Relaxed point defects in LaAl3O6 (C2/c)

Each is one defect in a periodic cell, named by the atoms that it adds and removes. Nearby atoms may have rearranged, and its site needn't be the most stable one. Unless it was free, the lattice is the bulk crystal's, which may come from another functional.

Nb in place of one Al atom (Al23La8NbO48, charge +2), loosely relaxed in r2SCAN:
80
Lattice="-10.7848 0 0.0197 -3.0137 8.8877 5.4524 3.0137 8.8877 -5.4524" pbc="T T T"
O -4.384 8.253 -5.044
O -7.146 8.18 -4.477
Al -0.717 8.335 -4.536
La 1.97 10.365 -4.214
Al -8.504 7.152 -4.079
O 0.87 8.153 -3.771
Al -5.562 8.342 -3.673
O -1.745 8.197 -3.039
O -7.422 12.822 -2.992
O -4.984 6.895 -2.869
O 0.419 11.43 -2.831
O -8.267 6.409 -2.562
O -2.75 10.772 -2.617
O -0.56 5.113 -2.357
O -5.859 9.48 -2.343
Al -7.548 5.047 -1.801
Al -2.137 9.39 -1.773
O -8.617 9.629 -1.776
O -3.272 5.142 -1.707
O -3.285 14.001 -1.732
Al -7.681 13.973 -1.614
La -4.689 2.828 -1.415
Al -4.653 6.164 -1.355
La 0.651 7.332 -1.427
Al -4.703 14.987 -1.404
Al -9.981 10.632 -1.336
La -4.444 11.597 -1.178
Al -7.036 9.422 -0.974
O -0.575 9.601 -0.991
Al -1.701 13.828 -0.957
Al -1.693 4.981 -0.939
O -6.068 5.228 -0.888
O -6.075 14.011 -0.934
O -8.79 5.091 -0.4
O -3.24 0.68 -0.287
O -3.252 9.559 -0.339
O -8.834 14.058 -0.282
O -6.461 1.928 -0.127
O -1.007 6.325 -0.051
O -6.401 10.834 -0.146
O -1.069 15.2 -0.1
O -4.407 15.915 0.013
O -4.264 7.016 0.084
O -9.733 11.46 0.141
O -9.772 2.404 0.183
O -2.104 12.652 0.33
O -2.02 3.794 0.36
O -7.388 8.291 0.372
Al -3.667 8.397 0.943
O -4.747 3.737 0.96
Nb -9.2 3.947 1.038
O -10.124 8.196 0.975
Al -9.125 12.858 0.985
O -4.747 12.608 1.053
Al -6.176 11.64 1.349
Al -6.06 2.671 1.361
Al -11.507 7.224 1.409
La -11.513 10.538 1.373
La -6.128 14.983 1.399
La -5.96 6.171 1.452
O -2.115 8.227 1.743
O -7.541 12.658 1.723
O -7.534 3.613 1.81
Al -3.18 3.937 1.758
Al -8.543 8.309 1.756
Al -3.171 12.829 1.81
O -4.826 8.25 2.354
O -10.201 12.733 2.424
O -8.02 6.781 2.484
O -2.477 11.481 2.666
O -5.925 10.78 2.819
O -11.227 6.453 2.919
O -3.626 5.114 3.032
O -8.873 9.403 3.136
Al -5.252 9.417 3.642
O -11.607 9.591 3.737
Al -2.241 10.515 4.044
La -2.331 7.245 4.065
O -3.654 9.574 4.383
Al -10.036 9.354 4.519

Nb in place of one Al atom (Al23La8NbO48), loosely relaxed in r2SCAN:
80
Lattice="-10.7848 0 0.0197 -3.0137 8.8877 5.4524 3.0137 8.8877 -5.4524" pbc="T T T"
Al -0.708 8.29 -4.504
O -7.108 8.235 -4.379
La 1.93 10.467 -4.213
Al -8.483 7.209 -4.064
O 0.866 8.145 -3.714
Al -5.501 8.38 -3.635
O -1.783 8.195 -3.057
O -7.553 12.573 -2.961
O -4.782 6.981 -2.846
O 0.29 11.362 -2.806
O -8.179 6.388 -2.598
O -2.811 10.735 -2.606
O -0.467 5.133 -2.477
O -5.804 9.464 -2.26
Al -7.442 5 -1.858
Al -2.148 9.371 -1.761
O -8.6 9.642 -1.818
O -3.199 14.099 -1.848
O -3.06 5.138 -1.736
Al -7.638 13.823 -1.662
Al -4.449 6.158 -1.369
La 0.694 7.168 -1.431
Al -4.633 15.001 -1.416
Al -10.01 10.556 -1.337
La -4.441 2.933 -1.187
La -4.53 11.592 -1.24
O -5.877 5.178 -1.063
O -5.987 13.947 -1.054
Al -7.057 9.432 -0.977
O -0.579 9.512 -0.965
Al -1.642 13.966 -1.001
Al -1.463 4.667 -0.92
O -0.066 3.346 -0.451
O -8.529 5.011 -0.438
O -3.238 0.585 -0.306
O -3.246 9.494 -0.319
O -8.67 13.966 -0.223
O -1.004 15.362 -0.156
O -6.272 1.902 -0.1
O -6.436 10.81 -0.088
O -0.871 6.03 0.024
O -4.221 6.95 0.133
O -9.672 11.356 0.142
O -4.35 15.812 0.08
O -2.081 12.795 0.247
O -2.438 3.667 0.32
O -7.442 8.287 0.341
O -7.498 17.187 0.309
Nb -9.398 3.912 0.919
O -10.122 8.041 0.918
Al -3.605 8.339 0.983
O -4.759 12.595 1.023
Al -9.061 12.749 0.998
O -4.945 3.868 1.153
La -6.121 6.18 1.307
Al -6.209 2.704 1.414
Al -11.463 7.04 1.417
Al -6.145 11.588 1.411
La -6.078 14.875 1.36
La -11.418 10.439 1.48
Al -8.599 8.358 1.737
Al -3.129 12.843 1.686
O -7.7 3.537 1.839
O -2.026 8.118 1.755
O -7.511 12.588 1.833
Al -3.325 3.921 1.858
O -4.788 8.253 2.346
O -10.235 12.698 2.336
O -2.553 11.372 2.424
O -7.891 7.046 2.623
O -5.826 10.78 2.891
O -11.158 6.387 2.976
O -9.172 9.511 2.969
O -3.465 5.129 3.114
Al -5.186 9.364 3.666
O -11.72 9.882 3.896
Al -2.402 10.853 4.064
La -12.917 7.391 4.195
O -3.607 9.607 4.432
Al -10.103 9.502 4.512

Nb in place of one Al atom (Al23La8NbO48, charge -2, atomic moments summing to 1.6 μB), loosely relaxed in r2SCAN:
80
Lattice="-10.7848 0 0.0197 -3.0137 8.8877 5.4524 3.0137 8.8877 -5.4524" pbc="T T T"
Al -0.688 8.334 -4.49
O -7.074 8.207 -4.377
La 2.052 10.617 -4.19
Al -8.488 7.248 -4.074
O 0.859 8.144 -3.676
Al -5.489 8.397 -3.629
O -1.81 8.235 -3.076
O -7.539 12.402 -2.851
O -4.751 7.016 -2.811
O 0.266 11.37 -2.771
O -8.163 6.339 -2.667
O -0.526 5.23 -2.567
O -2.9 10.708 -2.584
O -0.458 14.023 -2.286
O -5.849 9.448 -2.23
Al -7.47 4.95 -1.878
O -8.645 9.566 -1.772
O -3.207 14.158 -1.803
O -3.087 5.141 -1.734
Al -2.2 9.356 -1.738
Al -7.662 13.752 -1.686
La 0.76 7.125 -1.388
Al -4.663 15.017 -1.401
Al -4.479 6.145 -1.348
Al 0.747 10.525 -1.35
La -4.652 11.611 -1.296
Al -10.019 2.065 -1.195
La -4.416 2.925 -1.137
O -5.87 5.103 -1.129
O -6.019 13.965 -1.015
Al -1.658 14.019 -0.974
Al -1.489 4.717 -0.91
Al -7.096 9.415 -0.943
O -0.635 9.525 -0.945
O -0.239 3.468 -0.535
O -8.462 5.101 -0.421
O -3.213 0.629 -0.289
O -3.315 9.428 -0.313
O -8.694 13.914 -0.237
O -1.037 15.446 -0.178
O -6.27 1.903 -0.082
O -1 6.201 -0.099
O -6.459 10.769 -0.03
O -4.378 15.888 0.061
O -4.364 6.9 0.186
O -9.654 11.293 0.16
O -2.043 12.839 0.285
O -7.464 17.191 0.334
O -2.508 3.777 0.377
O -7.487 8.25 0.352
Nb -9.366 3.761 0.854
O -10.16 8.062 0.971
Al -3.689 8.288 1.006
O -4.723 12.557 1.005
Al -9.05 12.705 0.995
O -4.962 3.841 1.193
La -6.334 6.005 1.228
Al -6.248 2.703 1.435
Al -11.516 7.039 1.387
Al -6.122 11.588 1.44
La -6.013 14.9 1.423
La -11.469 10.442 1.489
O -2.09 8.087 1.75
Al -3.108 12.848 1.716
Al -8.621 8.35 1.761
O -7.5 12.577 1.841
O -7.597 3.713 1.895
Al -3.353 3.935 1.913
O -10.242 12.648 2.318
O -4.794 8.304 2.405
O -2.459 11.45 2.537
O -7.991 6.975 2.601
O -11.226 6.285 2.905
O -5.773 10.838 2.94
O -9.077 9.507 3.021
Al -5.105 9.431 3.72
O -11.686 9.748 3.805
La -12.925 7.435 4.168
Al -10.09 9.498 4.519
O -3.526 9.662 4.47

Nb in place of one Al atom (Al23La8NbO48, charge -4, atomic moments summing to 1.8 μB), loosely relaxed in r2SCAN:
80
Lattice="-10.7848 0 0.0197 -3.0137 8.8877 5.4524 3.0137 8.8877 -5.4524" pbc="T T T"
Al -0.666 8.392 -4.478
O -7.117 8.187 -4.269
La 2.246 10.603 -4.217
Al -8.487 7.136 -4.059
O 0.859 8.036 -3.679
Al -5.504 8.521 -3.631
O -1.81 8.349 -3.085
O 0.333 11.281 -2.908
O -4.724 7.112 -2.83
O -8.288 6.102 -2.708
O -7.283 12.301 -2.692
O -0.601 5.153 -2.609
O -2.994 10.799 -2.543
O -0.408 13.871 -2.305
O -5.944 9.353 -2.092
Al -7.619 4.731 -1.761
O -3.095 14.369 -1.789
O -3.125 5.202 -1.731
Al -2.247 9.442 -1.739
O -8.698 9.497 -1.736
Al -7.579 13.743 -1.687
La -4.969 11.57 -1.502
Al -4.552 6.18 -1.374
La -9.976 7.117 -1.352
Al 0.733 10.541 -1.411
Al -4.611 15.066 -1.364
La -4.456 2.947 -1.152
O -5.943 5.121 -1.167
Al -1.482 4.675 -0.956
O -5.967 14.013 -0.982
Al -1.578 14.024 -1.002
O -0.687 9.652 -0.932
Al -7.185 9.362 -0.846
O -0.192 3.423 -0.55
O -3.117 0.626 -0.296
O -8.515 5.437 -0.272
O -3.331 9.374 -0.326
O -8.607 13.972 -0.233
O -0.88 15.431 -0.228
O -0.949 6.148 -0.118
O -6.054 1.67 0.021
O -9.621 11.387 0.042
O -6.55 10.691 0.081
O -4.407 15.95 0.103
O -4.425 6.896 0.185
O -7.578 17.1 0.213
O -2.498 3.778 0.315
O -1.959 12.907 0.307
O -7.599 8.198 0.396
Nb -9.144 3.692 0.716
O -4.699 12.506 0.866
O -10.252 8.117 1.013
Al -3.726 8.281 1.002
Al -8.991 12.733 0.966
O -4.975 3.787 1.125
La -6.402 6.03 1.221
Al -6.352 2.702 1.395
Al -0.787 7.015 1.35
La -11.412 10.522 1.442
La -6.03 14.922 1.435
Al -6.062 11.588 1.453
Al -3.126 12.817 1.638
Al -3.365 3.852 1.841
O -2.168 7.981 1.79
Al -8.698 8.343 1.804
O -7.438 12.61 1.811
O -7.473 3.97 1.971
O -4.872 8.431 2.343
O -10.16 12.592 2.283
O -2.509 11.382 2.429
O -8.063 6.999 2.661
O -11.194 6.198 2.836
O -9.065 9.575 3.007
O -5.674 10.975 3.012
Al -5.034 9.501 3.72
O -11.648 9.713 3.709
Al -12.94 10.987 4.152
La -12.746 7.474 4.265
O -3.426 9.66 4.439
Al -10.088 9.517 4.523

Nb in place of one Al atom (Al23La8NbO48, charge -3, atomic moments summing to 1 μB), loosely relaxed in r2SCAN:
80
Lattice="-10.7848 0 0.0197 -3.0137 8.8877 5.4524 3.0137 8.8877 -5.4524" pbc="T T T"
Al -0.681 8.37 -4.487
O -7.134 8.095 -4.277
La 2.178 10.616 -4.204
Al 2.237 7.102 -4.083
O 0.845 8.079 -3.672
Al -5.526 8.355 -3.624
O -1.83 8.309 -3.087
O -7.371 12.376 -2.867
O -4.751 6.991 -2.827
O 0.319 11.333 -2.827
O -8.388 6.06 -2.711
O -0.664 5.191 -2.598
O -2.92 10.791 -2.531
O -0.458 13.954 -2.3
O -5.886 9.413 -2.225
Al -7.674 4.704 -1.755
O -8.655 9.518 -1.769
O -3.211 14.183 -1.8
O -3.154 5.137 -1.679
Al -2.227 9.406 -1.728
Al -7.626 13.734 -1.725
Al -4.586 6.107 -1.354
La -10.009 7.177 -1.352
Al 0.756 10.523 -1.38
La -4.813 11.651 -1.41
Al -4.659 15.043 -1.375
Al -9.894 2.146 -1.211
La -4.459 2.905 -1.17
O -5.977 5.061 -1.132
O -0.651 9.573 -0.952
O -6.008 13.983 -1
Al -1.649 14.012 -0.998
Al -1.517 4.71 -0.902
Al -7.115 9.404 -0.918
O -0.212 3.503 -0.516
O -3.153 0.631 -0.291
O -3.329 9.409 -0.316
O -8.675 13.906 -0.283
O -8.446 5.556 -0.209
O -1.024 15.462 -0.245
O -0.983 6.207 -0.111
O -6.174 1.764 0.016
O -6.485 10.76 -0.02
O -9.607 11.305 0.106
O -4.388 15.917 0.084
O -4.441 6.918 0.158
O -1.998 12.879 0.313
O -7.592 17.165 0.275
O -2.49 3.754 0.358
O -7.502 8.295 0.403
Nb -9.231 3.903 0.624
O -4.703 12.528 0.927
O -10.199 8.132 1.017
Al -3.715 8.281 0.998
Al -9.011 12.711 0.966
O -4.945 3.839 1.151
La -6.383 6.043 1.221
Al -6.228 2.716 1.437
Al -11.537 7.057 1.384
Al -6.085 11.577 1.433
La -11.45 10.522 1.461
La -5.947 14.865 1.498
Al -3.118 12.834 1.696
O -7.585 3.741 1.844
O -2.141 8.034 1.772
Al -8.641 8.375 1.794
O -7.452 12.595 1.809
Al -3.341 3.896 1.882
O -10.18 12.589 2.281
O -4.826 8.36 2.385
O -2.508 11.418 2.506
O -8.024 7 2.64
O -11.207 6.261 2.872
O -5.723 10.896 2.965
O -9.014 9.549 3.062
Al -5.04 9.475 3.727
O -11.649 9.741 3.737
La -12.847 7.462 4.226
Al -10.089 9.503 4.524
O -3.448 9.695 4.47

Nb in place of one Al atom (Al23La8NbO48, charge -1, atomic moments summing to 0.8 μB), loosely relaxed in r2SCAN:
80
Lattice="-10.7848 0 0.0197 -3.0137 8.8877 5.4524 3.0137 8.8877 -5.4524" pbc="T T T"
Al -0.682 8.318 -4.516
O -7.07 8.233 -4.404
La 2.042 10.577 -4.164
Al -8.471 7.249 -4.094
O 0.877 8.157 -3.715
Al -5.481 8.373 -3.641
O -1.775 8.212 -3.073
O -7.597 12.441 -2.875
O -4.753 6.983 -2.842
O 0.28 11.363 -2.779
O -8.136 6.405 -2.652
O -2.842 10.713 -2.605
O -0.528 5.187 -2.542
O -5.817 9.44 -2.252
Al -7.46 5 -1.881
Al -2.151 9.364 -1.756
O -8.616 9.58 -1.774
O -3.214 14.093 -1.827
O -3.081 5.131 -1.728
Al -7.658 13.767 -1.677
Al -4.47 6.15 -1.363
La 0.739 7.148 -1.433
Al -4.654 14.99 -1.409
Al -10.011 10.535 -1.328
La -4.577 11.582 -1.276
La -4.413 2.917 -1.17
O -5.895 5.168 -1.064
Al -7.06 9.403 -0.958
O -6.006 13.938 -1.035
Al -1.648 13.984 -0.989
Al -1.474 4.69 -0.919
O -0.594 9.513 -0.949
O -0.154 3.437 -0.486
O -8.592 5.073 -0.522
O -3.23 0.605 -0.328
O -3.264 9.484 -0.32
O -8.696 13.947 -0.239
O -1.012 15.402 -0.182
O -6.241 1.877 -0.1
O -6.43 10.773 -0.063
O -0.924 6.11 -0.038
O -4.254 6.946 0.142
O -4.346 15.844 0.06
O -9.647 11.326 0.153
O -2.471 3.716 0.345
O -2.051 12.81 0.268
O -7.458 17.18 0.319
O -7.418 8.253 0.359
Nb -9.4 3.873 0.881
O -10.114 8.041 0.931
Al -3.616 8.333 0.987
O -4.724 12.557 1.003
Al -9.046 12.736 0.992
O -4.959 3.853 1.171
La -6.141 6.138 1.308
Al -6.216 2.683 1.409
Al -11.47 7.045 1.396
Al -6.125 11.582 1.416
La -6.005 14.881 1.405
La -11.417 10.447 1.483
O -2.031 8.118 1.746
Al -8.587 8.337 1.74
Al -3.107 12.839 1.703
O -7.69 3.536 1.82
O -7.492 12.582 1.829
Al -3.338 3.914 1.883
O -10.223 12.689 2.325
O -4.765 8.277 2.372
O -2.463 11.434 2.509
O -7.928 6.985 2.603
O -11.178 6.324 2.928
O -5.773 10.813 2.907
O -9.1 9.491 2.986
O -3.493 5.142 3.114
Al -5.117 9.408 3.695
O -11.677 9.802 3.847
La -12.9 7.41 4.179
Al -13.064 10.916 4.201
Al -10.068 9.479 4.506
O -3.543 9.657 4.456

Nb in place of one Al atom (Al23La8NbO48, charge +1, atomic moments summing to 0.8 μB), relaxed in r2SCAN:
80
Lattice="-10.7848 0 0.0197 -3.0137 8.8877 5.4524 3.0137 8.8877 -5.4524" pbc="T T T"
Al -0.726 8.301 -4.493
O -7.15 8.26 -4.421
La 1.977 10.394 -4.254
Al -8.487 7.188 -4.047
O 0.849 8.108 -3.708
Al -5.554 8.399 -3.654
O -1.844 8.214 -3.086
O -4.948 6.956 -2.876
O 0.365 11.384 -2.892
O -7.414 12.535 -2.898
O -8.141 6.445 -2.551
O -2.77 10.784 -2.578
O -0.423 5.025 -2.321
O -5.824 9.523 -2.31
Al -7.499 5.011 -1.83
O -3.18 5.192 -1.807
Al -2.149 9.37 -1.776
O -8.604 9.652 -1.817
O -3.177 14.119 -1.78
Al -7.628 13.814 -1.663
Al -4.577 6.163 -1.4
Al -10 10.615 -1.393
Al -4.632 15.012 -1.415
La -4.587 2.84 -1.302
La -9.966 7.291 -1.304
La -4.477 11.63 -1.187
Al -1.634 4.973 -0.98
O -5.95 5.143 -1.013
Al -7.048 9.461 -0.983
O -0.559 9.55 -1.023
Al -1.637 13.874 -0.961
O -5.992 13.973 -1.046
O -8.607 5.109 -0.392
O -3.245 0.615 -0.288
O -3.214 9.52 -0.306
O -8.661 14.017 -0.221
O -6.441 1.97 -0.069
O -10.118 2.638 -0.057
O -0.978 6.333 -0.097
O -6.392 10.813 -0.085
O -0.961 15.207 -0.066
O -4.273 6.98 0.075
O -9.752 11.456 0.078
O -4.402 15.865 0.058
O -2.119 3.825 0.318
O -7.51 8.303 0.314
O -2.129 12.69 0.289
O -7.484 17.177 0.337
O -4.776 3.805 1.039
Nb -9.229 3.943 1.03
Al -3.672 8.351 0.963
Al -9.118 12.795 0.994
O -10.17 8.2 1.057
O -4.791 12.662 1.056
La -6.081 6.163 1.338
La -0.759 10.503 1.308
La -6.21 14.965 1.288
Al -6.1 2.743 1.427
Al -11.523 7.147 1.417
Al -6.161 11.623 1.409
Al -3.181 3.964 1.782
O -2.139 8.121 1.805
Al -8.571 8.386 1.787
O -7.571 12.57 1.805
Al -3.181 12.805 1.772
O -7.502 3.734 1.887
O -4.923 8.242 2.276
O -10.289 12.718 2.346
O -2.642 11.299 2.467
O -7.955 6.942 2.555
O -11.217 6.288 2.875
O -5.855 10.79 2.881
O -3.475 5.094 3.116
O -8.906 9.518 3.13
Al -5.261 9.342 3.631
O -11.636 9.693 3.735
Al -2.356 10.523 3.959
La -12.96 7.227 4.181
O -3.657 9.439 4.356
Al -10.067 9.463 4.514

Nb in place of one Al atom (Al23La8NbO48, charge +2), loosely relaxed in HSE06:
80
Lattice="-10.7848 0 0.0197 -3.0137 8.8877 5.4524 3.0137 8.8877 -5.4524" pbc="T T T"
O -4.4 8.258 -5.046
O -7.148 8.174 -4.474
Al -0.715 8.328 -4.534
La 1.939 10.338 -4.22
Al -8.507 7.148 -4.075
O 0.869 8.148 -3.764
Al -5.567 8.343 -3.667
O -1.752 8.198 -3.043
O -4.974 6.897 -2.875
O 0.434 11.435 -2.831
O -8.274 6.409 -2.555
O -2.76 10.77 -2.613
O -0.565 5.106 -2.352
O -5.867 9.475 -2.337
Al -7.54 5.049 -1.808
Al -2.133 9.392 -1.776
O -8.615 9.634 -1.777
O -3.273 5.151 -1.712
O -3.282 14.008 -1.736
Al -7.67 13.984 -1.62
La -4.684 2.834 -1.414
Al -4.652 6.171 -1.357
La 0.646 7.34 -1.43
Al -4.699 14.992 -1.4
Al -9.982 10.631 -1.336
La -4.43 11.593 -1.165
Al -7.039 9.426 -0.968
O -0.574 9.597 -0.989
Al -1.702 13.833 -0.954
Al -1.698 4.985 -0.936
O -6.066 5.237 -0.887
O -6.073 14.022 -0.927
O -8.781 5.069 -0.398
O -3.236 0.666 -0.29
O -3.249 9.559 -0.34
O -8.822 14.051 -0.289
O -6.451 1.932 -0.133
O -0.995 6.322 -0.051
O -6.391 10.837 -0.15
O -1.051 15.199 -0.103
O -4.419 15.909 0.026
O -4.276 7.023 0.082
O -9.74 11.456 0.144
O -9.784 2.396 0.187
O -2.11 12.661 0.333
O -2.029 3.797 0.359
O -7.397 8.303 0.379
Al -3.665 8.396 0.941
O -4.748 3.734 0.957
Nb -9.183 3.929 1.02
O -10.127 8.192 0.979
Al -9.12 12.852 0.978
O -4.747 12.6 1.052
Al -6.054 2.665 1.362
Al -11.51 7.22 1.412
La -11.515 10.533 1.364
Al -6.176 11.635 1.351
La -6.125 14.984 1.4
La -5.954 6.182 1.461
O -2.118 8.22 1.748
O -7.54 12.653 1.726
O -7.541 3.593 1.807
Al -3.184 3.934 1.761
Al -8.547 8.311 1.763
Al -3.175 12.826 1.815
O -4.829 8.254 2.347
O -10.403 3.974 2.432
O -10.192 12.738 2.417
O -8.005 6.789 2.488
O -2.468 11.476 2.658
O -5.939 10.779 2.823
O -11.24 6.463 2.93
O -3.629 5.114 3.033
O -8.884 9.406 3.137
Al -5.253 9.417 3.637
O -11.608 9.596 3.732
Al -2.245 10.513 4.04
La -2.332 7.249 4.074
O -3.657 9.574 4.38
Al -10.041 9.36 4.522

Nb in place of one Al atom (Al23La8NbO48, charge +1, atomic moments summing to 0.8 μB), loosely relaxed in HSE06:
80
Lattice="-10.7848 0 0.0197 -3.0137 8.8877 5.4524 3.0137 8.8877 -5.4524" pbc="T T T"
Al -0.722 8.302 -4.494
O -7.152 8.25 -4.426
La 1.969 10.385 -4.253
Al -8.49 7.18 -4.05
O 0.851 8.105 -3.706
Al -5.56 8.394 -3.652
O -1.84 8.224 -3.089
O -4.943 6.955 -2.881
O 0.377 11.384 -2.895
O -7.401 12.562 -2.901
O -8.151 6.438 -2.553
O -2.779 10.787 -2.574
O -0.433 5.016 -2.321
O -5.836 9.512 -2.309
Al -7.494 5.013 -1.834
O -3.181 5.202 -1.808
Al -2.145 9.377 -1.779
O -8.605 9.656 -1.813
O -3.181 14.126 -1.781
Al -7.624 13.832 -1.663
Al -4.578 6.17 -1.401
Al -10.003 10.618 -1.392
Al -4.635 15.018 -1.411
La -4.592 2.838 -1.305
La -9.962 7.298 -1.305
La -4.478 11.627 -1.189
Al -1.637 4.977 -0.977
O -5.95 5.151 -1.009
Al -7.052 9.457 -0.978
O -0.559 9.551 -1.017
Al -1.642 13.875 -0.961
O -5.995 13.985 -1.03
O -8.605 5.103 -0.397
O -3.234 0.609 -0.289
O -3.215 9.52 -0.311
O -8.659 14.017 -0.222
O -6.43 1.962 -0.075
O -0.955 6.323 -0.093
O -6.382 10.805 -0.086
O -0.955 15.207 -0.075
O -10.107 2.618 -0.039
O -4.285 6.988 0.074
O -9.761 11.457 0.082
O -4.414 15.871 0.063
O -2.122 3.829 0.318
O -7.517 8.304 0.318
O -2.135 12.698 0.293
O -7.495 17.178 0.337
O -4.778 3.796 1.029
Nb -9.224 3.946 1.028
Al -3.67 8.354 0.958
Al -9.115 12.795 0.989
O -10.172 8.2 1.058
O -4.792 12.654 1.053
La -6.071 6.167 1.35
La -0.754 10.503 1.301
La -6.207 14.968 1.296
Al -6.099 2.735 1.424
Al -11.521 7.145 1.419
Al -6.161 11.618 1.407
Al -3.186 3.956 1.78
O -2.138 8.118 1.801
Al -8.575 8.379 1.791
O -7.571 12.566 1.802
Al -3.186 12.801 1.774
O -7.504 3.717 1.887
O -4.918 8.25 2.273
O -10.275 12.719 2.347
O -2.626 11.302 2.469
O -7.951 6.935 2.551
O -11.223 6.308 2.89
O -5.869 10.788 2.882
O -3.486 5.087 3.111
O -8.91 9.504 3.136
Al -5.256 9.348 3.628
O -11.633 9.693 3.727
Al -2.349 10.526 3.962
La -12.97 7.231 4.177
O -3.653 9.446 4.353
Al -10.07 9.459 4.517

Nb in place of one Al atom (Al23La8NbO48), relaxed in HSE06:
80
Lattice="-10.7848 0 0.0197 -3.0137 8.8877 5.4524 3.0137 8.8877 -5.4524" pbc="T T T"
Al -0.699 8.29 -4.505
O -7.102 8.229 -4.38
La 1.943 10.472 -4.211
Al -8.474 7.204 -4.06
O 0.876 8.142 -3.717
Al -5.499 8.383 -3.63
O -1.765 8.197 -3.055
O -7.532 12.582 -2.964
O -4.756 6.989 -2.851
O 0.3 11.353 -2.813
O -8.184 6.398 -2.583
O -2.826 10.727 -2.615
O -0.47 5.113 -2.479
O -5.816 9.455 -2.252
Al -7.441 4.999 -1.861
O -3.19 14.127 -1.854
Al -2.145 9.374 -1.765
O -8.606 9.641 -1.815
O -3.06 5.135 -1.728
Al -7.628 13.832 -1.666
Al -4.446 6.165 -1.369
La 0.68 7.163 -1.43
Al -4.631 15.009 -1.414
Al -10.014 10.558 -1.335
La -4.429 2.953 -1.178
La -4.539 11.572 -1.242
O -5.874 5.186 -1.067
Al -7.067 9.428 -0.969
O -0.584 9.52 -0.958
O -5.983 13.958 -1.044
Al -1.642 13.968 -0.999
Al -1.455 4.663 -0.912
O -0.042 3.32 -0.437
O -8.52 4.978 -0.445
O -3.236 0.581 -0.309
O -3.257 9.485 -0.336
O -8.661 13.964 -0.227
O -0.981 15.352 -0.151
O -6.264 1.923 -0.112
O -6.433 10.802 -0.087
O -0.858 6.027 0.02
O -4.232 6.952 0.136
O -9.678 11.359 0.142
O -4.357 15.815 0.088
O -2.095 12.802 0.243
O -2.43 3.665 0.325
O -7.453 8.288 0.349
O -7.509 17.214 0.312
Nb -9.379 3.912 0.932
O -10.127 8.038 0.91
Al -3.605 8.342 0.978
O -4.769 12.589 1.014
Al -9.056 12.752 0.992
O -4.936 3.87 1.153
La -6.119 6.193 1.307
Al -6.206 2.71 1.41
Al -11.465 7.037 1.415
Al -6.15 11.581 1.411
La -6.063 14.862 1.374
La -11.397 10.433 1.485
Al -8.613 8.352 1.741
Al -3.139 12.83 1.678
O -7.691 3.547 1.849
O -2.027 8.119 1.756
O -7.511 12.585 1.837
Al -3.319 3.916 1.864
O -4.79 8.258 2.338
O -10.236 12.709 2.322
O -2.572 11.344 2.394
O -7.886 7.053 2.626
O -5.841 10.776 2.894
O -11.174 6.389 2.978
O -9.213 9.502 2.963
O -3.462 5.12 3.122
Al -5.193 9.361 3.662
O -11.731 9.919 3.905
Al -2.433 10.846 4.035
La -12.917 7.387 4.199
O -3.616 9.6 4.432
Al -10.119 9.526 4.52

Nb in place of one Al atom (Al23La8NbO48, charge -1, atomic moments summing to 0.8 μB), relaxed in HSE06:
80
Lattice="-10.7848 0 0.0197 -3.0137 8.8877 5.4524 3.0137 8.8877 -5.4524" pbc="T T T"
Al -0.676 8.318 -4.517
O -7.066 8.227 -4.404
La 2.052 10.59 -4.168
Al -8.469 7.248 -4.094
O 0.879 8.151 -3.71
Al -5.48 8.374 -3.638
O -1.771 8.222 -3.079
O -7.584 12.448 -2.886
O -4.735 6.986 -2.848
O 0.29 11.355 -2.782
O -8.142 6.402 -2.65
O -2.854 10.715 -2.607
O -0.539 5.186 -2.547
O -5.824 9.432 -2.245
Al -7.46 4.994 -1.887
Al -2.15 9.37 -1.761
O -8.616 9.582 -1.773
O -3.212 14.103 -1.825
O -3.084 5.133 -1.718
Al -7.654 13.772 -1.685
Al -4.472 6.158 -1.363
La 0.735 7.133 -1.44
Al -4.654 14.993 -1.406
Al -10.014 10.531 -1.325
La -4.589 11.567 -1.275
La -4.399 2.934 -1.161
O -5.898 5.178 -1.062
Al -7.066 9.397 -0.951
O -6.006 13.945 -1.029
Al -1.649 13.991 -0.984
Al -1.473 4.688 -0.911
O -0.601 9.519 -0.942
O -0.148 3.435 -0.484
O -8.603 5.034 -0.544
O -3.224 0.599 -0.328
O -3.27 9.479 -0.333
O -8.691 13.94 -0.248
O -0.998 15.41 -0.189
O -6.233 1.89 -0.112
O -6.426 10.762 -0.059
O -0.912 6.108 -0.04
O -4.267 6.954 0.144
O -4.355 15.845 0.066
O -9.654 11.324 0.156
O -2.047 12.829 0.277
O -7.466 17.195 0.321
O -2.472 3.715 0.353
O -7.428 8.247 0.363
Nb -9.386 3.858 0.88
O -10.115 8.034 0.922
Al -3.616 8.338 0.983
O -4.723 12.551 0.994
Al -9.037 12.734 0.984
O -4.959 3.854 1.17
La -6.131 6.142 1.317
Al -6.219 2.684 1.404
Al -11.473 7.044 1.394
Al -6.122 11.577 1.417
La -5.988 14.871 1.428
La -11.412 10.447 1.492
O -2.032 8.119 1.744
Al -8.597 8.326 1.744
Al -3.11 12.838 1.702
O -7.692 3.535 1.826
O -7.486 12.582 1.827
Al -3.341 3.907 1.89
O -10.21 12.688 2.318
O -4.759 8.289 2.37
O -2.46 11.431 2.499
O -7.92 6.981 2.601
O -11.192 6.328 2.931
O -5.785 10.813 2.912
O -9.123 9.477 2.984
O -3.498 5.131 3.119
Al -5.114 9.413 3.695
O -11.682 9.818 3.847
La -12.899 7.42 4.178
Al -13.076 10.921 4.191
Al -10.077 9.491 4.511
O -3.544 9.663 4.464
